Relaxed structures from a DFT study of interstitial B at the 1/2⟨110⟩ edge dislocation in Cu (Fm-3m)

They can include metastable forms and reference structures, such as a clean host or a free molecule. Learned potentials proposed many of the starting structures, and made any amorphous part.

The defect in the perfect supercell (BCu288), relaxed in PBEsol with the first 44 atoms held:
289
Lattice="20.1574 0 0 10.0787 18.5157 0 0 0 8.7284" pbc="T T T"
Cu 10.079 0 0
Cu 7.559 6.172 0
Cu 10.079 6.172 0
Cu 12.598 6.172 0
Cu 20.157 12.344 0
Cu 10.079 4.115 1.455
Cu 17.638 10.287 1.455
Cu 20.157 10.287 1.455
Cu 22.677 10.287 1.455
Cu 20.157 16.458 1.455
Cu 8.819 6.172 2.182
Cu 11.339 6.172 2.182
Cu 18.898 12.344 2.182
Cu 21.417 12.344 2.182
Cu 10.079 2.057 2.91
Cu 5.039 8.229 2.91
Cu 15.118 8.229 2.91
Cu 20.157 14.401 2.91
Cu 8.819 4.115 3.637
Cu 11.339 4.115 3.637
Cu 18.898 10.287 3.637
Cu 21.417 10.287 3.637
Cu 10.079 0 4.364
Cu 7.559 6.172 4.364
Cu 10.079 6.172 4.364
Cu 12.598 6.172 4.364
Cu 20.157 12.344 4.364
Cu 10.079 4.115 5.819
Cu 17.638 10.287 5.819
Cu 20.157 10.287 5.819
Cu 22.677 10.287 5.819
Cu 20.157 16.458 5.819
Cu 8.819 6.172 6.546
Cu 11.339 6.172 6.546
Cu 18.898 12.344 6.546
Cu 21.417 12.344 6.546
Cu 10.079 2.057 7.274
Cu 5.039 8.229 7.274
Cu 15.118 8.229 7.274
Cu 20.157 14.401 7.274
Cu 8.819 4.115 8.001
Cu 11.339 4.115 8.001
Cu 18.898 10.287 8.001
Cu 21.417 10.287 8.001
Cu 7.569 0.002 0.001
Cu 12.588 0 0.002
Cu 5.04 6.172 0
Cu 15.117 6.172 0
Cu 7.55 12.326 0.005
Cu 10.08 12.324 0.011
Cu 12.61 12.326 0.003
Cu 1.266 2.092 0.694
Cu 3.783 2.059 0.727
Cu 6.303 2.059 0.729
Cu 8.82 2.059 0.729
Cu 11.336 2.058 0.729
Cu 13.854 2.057 0.732
Cu 16.374 2.057 0.731
Cu 18.892 2.09 0.696
Cu 6.298 8.226 0.728
Cu 8.819 8.223 0.732
Cu 11.34 8.223 0.732
Cu 13.859 8.226 0.729
Cu 16.379 8.229 0.725
Cu 18.898 8.234 0.723
Cu 21.418 8.235 0.723
Cu 23.936 8.228 0.725
Cu 8.8 14.36 0.726
Cu 11.361 14.359 0.724
Cu 13.874 14.393 0.726
Cu 16.388 14.398 0.722
Cu 18.901 14.4 0.725
Cu 21.415 14.399 0.726
Cu 23.93 14.397 0.724
Cu 26.444 14.393 0.73
Cu 10.081 16.358 1.34
Cu 2.521 4.131 1.446
Cu 17.635 4.129 1.448
Cu 20.157 4.132 1.443
Cu 12.619 16.451 1.449
Cu 5.04 4.115 1.455
Cu 7.561 4.116 1.455
Cu 12.597 4.115 1.456
Cu 15.117 4.114 1.456
Cu 7.558 10.275 1.46
Cu 10.079 10.273 1.463
Cu 12.601 10.277 1.46
Cu 15.122 10.281 1.454
Cu 25.193 10.28 1.454
Cu 27.698 16.448 1.452
Cu 15.137 16.456 1.452
Cu 17.647 16.457 1.452
Cu 22.669 16.456 1.453
Cu 25.18 16.453 1.454
Cu 1.368 0.091 2.123
Cu 18.784 0.089 2.124
Cu 3.825 0.006 2.18
Cu 6.318 0.002 2.182
Cu 8.824 0.001 2.183
Cu 11.332 0 2.183
Cu 13.837 0 2.183
Cu 16.329 0.004 2.183
Cu 3.781 6.178 2.18
Cu 6.298 6.17 2.182
Cu 13.859 6.17 2.182
Cu 16.377 6.177 2.179
Cu 18.897 6.184 2.175
Cu 21.418 6.185 2.175
Cu 8.817 12.325 2.192
Cu 11.341 12.325 2.191
Cu 13.869 12.329 2.18
Cu 16.383 12.341 2.179
Cu 23.933 12.34 2.181
Cu 26.448 12.328 2.183
Cu 2.545 2.097 2.908
Cu 5.054 2.065 2.912
Cu 7.565 2.06 2.911
Cu 12.592 2.059 2.914
Cu 15.102 2.063 2.915
Cu 17.61 2.094 2.912
Cu 20.156 2.084 2.898
Cu 7.558 8.223 2.912
Cu 10.079 8.223 2.914
Cu 12.6 8.224 2.913
Cu 17.636 8.235 2.906
Cu 20.157 8.235 2.905
Cu 22.678 8.235 2.907
Cu 10.08 14.375 2.92
Cu 12.625 14.364 2.907
Cu 15.134 14.396 2.904
Cu 17.644 14.4 2.905
Cu 22.671 14.399 2.908
Cu 25.182 14.394 2.907
Cu 27.69 14.362 2.91
B 10.078 17.488 2.909
Cu 3.788 4.131 3.637
Cu 6.303 4.119 3.638
Cu 13.853 4.117 3.64
Cu 16.367 4.129 3.639
Cu 18.895 4.134 3.627
Cu 21.419 4.134 3.627
Cu 6.298 10.281 3.639
Cu 8.818 10.274 3.644
Cu 11.339 10.275 3.644
Cu 13.859 10.282 3.64
Cu 16.378 10.288 3.637
Cu 23.938 10.289 3.638
Cu 13.906 16.455 3.636
Cu 16.399 16.459 3.636
Cu 18.904 16.459 3.636
Cu 21.412 16.457 3.635
Cu 23.918 16.457 3.637
Cu 26.411 16.453 3.639
Cu 11.451 16.37 3.694
Cu 28.867 16.367 3.696
Cu 2.538 0.01 4.366
Cu 5.056 0.006 4.365
Cu 7.567 0.003 4.366
Cu 12.589 0.002 4.367
Cu 15.099 0.003 4.367
Cu 17.616 0.008 4.37
Cu 5.043 6.178 4.366
Cu 15.114 6.177 4.366
Cu 17.635 6.182 4.359
Cu 20.157 6.186 4.356
Cu 22.678 6.183 4.359
Cu 7.557 12.327 4.373
Cu 10.079 12.327 4.376
Cu 12.601 12.33 4.371
Cu 15.119 12.344 4.363
Cu 17.639 12.343 4.363
Cu 22.675 12.343 4.364
Cu 25.196 12.344 4.364
Cu 20.155 0.101 4.479
Cu 1.279 2.099 5.093
Cu 3.792 2.065 5.089
Cu 6.306 2.062 5.095
Cu 8.821 2.06 5.093
Cu 11.335 2.059 5.094
Cu 13.848 2.061 5.098
Cu 16.362 2.065 5.093
Cu 18.875 2.1 5.095
Cu 6.3 8.231 5.095
Cu 8.818 8.224 5.096
Cu 11.338 8.225 5.096
Cu 13.857 8.23 5.095
Cu 16.377 8.232 5.091
Cu 18.896 8.236 5.087
Cu 21.417 8.236 5.087
Cu 23.938 8.233 5.091
Cu 8.813 14.366 5.125
Cu 11.344 14.369 5.123
Cu 13.862 14.402 5.088
Cu 16.382 14.401 5.087
Cu 18.9 14.4 5.09
Cu 21.416 14.4 5.09
Cu 23.933 14.399 5.09
Cu 26.453 14.399 5.092
Cu 2.528 4.132 5.814
Cu 5.045 4.119 5.821
Cu 7.562 4.117 5.82
Cu 12.595 4.117 5.821
Cu 15.111 4.118 5.823
Cu 17.627 4.133 5.816
Cu 20.156 4.135 5.808
Cu 7.56 10.282 5.826
Cu 10.079 10.278 5.828
Cu 12.598 10.282 5.826
Cu 15.119 10.287 5.819
Cu 25.196 10.287 5.819
Cu 10.079 16.458 5.824
Cu 12.634 16.457 5.842
Cu 15.139 16.461 5.821
Cu 17.648 16.459 5.817
Cu 22.667 16.457 5.818
Cu 25.176 16.458 5.823
Cu 27.681 16.454 5.842
Cu 3.8 0.005 6.539
Cu 6.312 0.004 6.547
Cu 8.822 0.001 6.547
Cu 11.334 0 6.548
Cu 13.843 0.001 6.55
Cu 16.355 0.003 6.541
Cu 3.782 6.177 6.545
Cu 6.301 6.173 6.547
Cu 13.856 6.173 6.548
Cu 16.374 6.177 6.546
Cu 18.896 6.184 6.537
Cu 21.417 6.185 6.537
Cu 13.861 12.342 6.546
Cu 16.381 12.342 6.543
Cu 23.934 12.342 6.544
Cu 26.453 12.341 6.547
Cu 1.281 0.01 6.569
Cu 18.875 0.009 6.57
Cu 8.819 12.33 6.565
Cu 11.339 12.332 6.565
Cu 2.532 2.07 7.263
Cu 5.047 2.061 7.276
Cu 7.563 2.061 7.276
Cu 12.594 2.059 7.278
Cu 15.109 2.06 7.279
Cu 17.623 2.068 7.266
Cu 20.156 2.061 7.252
Cu 7.559 8.226 7.277
Cu 10.079 8.224 7.278
Cu 12.598 8.226 7.277
Cu 17.638 8.233 7.27
Cu 20.157 8.235 7.269
Cu 22.676 8.233 7.271
Cu 10.08 14.398 7.295
Cu 12.613 14.391 7.282
Cu 15.127 14.399 7.268
Cu 17.642 14.4 7.269
Cu 22.673 14.398 7.271
Cu 25.19 14.398 7.271
Cu 27.704 14.389 7.284
Cu 3.783 4.118 8
Cu 6.302 4.117 8.003
Cu 13.855 4.116 8.004
Cu 16.375 4.117 8.002
Cu 18.898 4.127 7.983
Cu 21.417 4.128 7.982
Cu 6.296 10.281 8.002
Cu 8.819 10.274 8.01
Cu 11.34 10.275 8.01
Cu 13.862 10.281 8.002
Cu 16.38 10.286 8
Cu 23.935 10.285 8
Cu 11.361 16.45 7.977
Cu 28.956 16.449 7.978
Cu 13.881 16.456 8.007
Cu 16.392 16.458 7.998
Cu 18.902 16.458 8
Cu 21.413 16.457 8.001
Cu 23.923 16.455 8.001
Cu 26.436 16.453 8.008
Cu 0 0.001 8.723
Cu 2.555 0.004 8.705
Cu 5.06 0 8.724
Cu 17.602 0.002 8.705
Cu 17.638 6.177 8.722
Cu 20.157 6.181 8.719
Cu 22.676 6.177 8.722
Cu 15.126 12.34 8.725
Cu 17.642 12.342 8.726
Cu 22.674 12.341 8.728
Cu 25.191 12.34 8.727
Cu 25.176 18.514 8.726
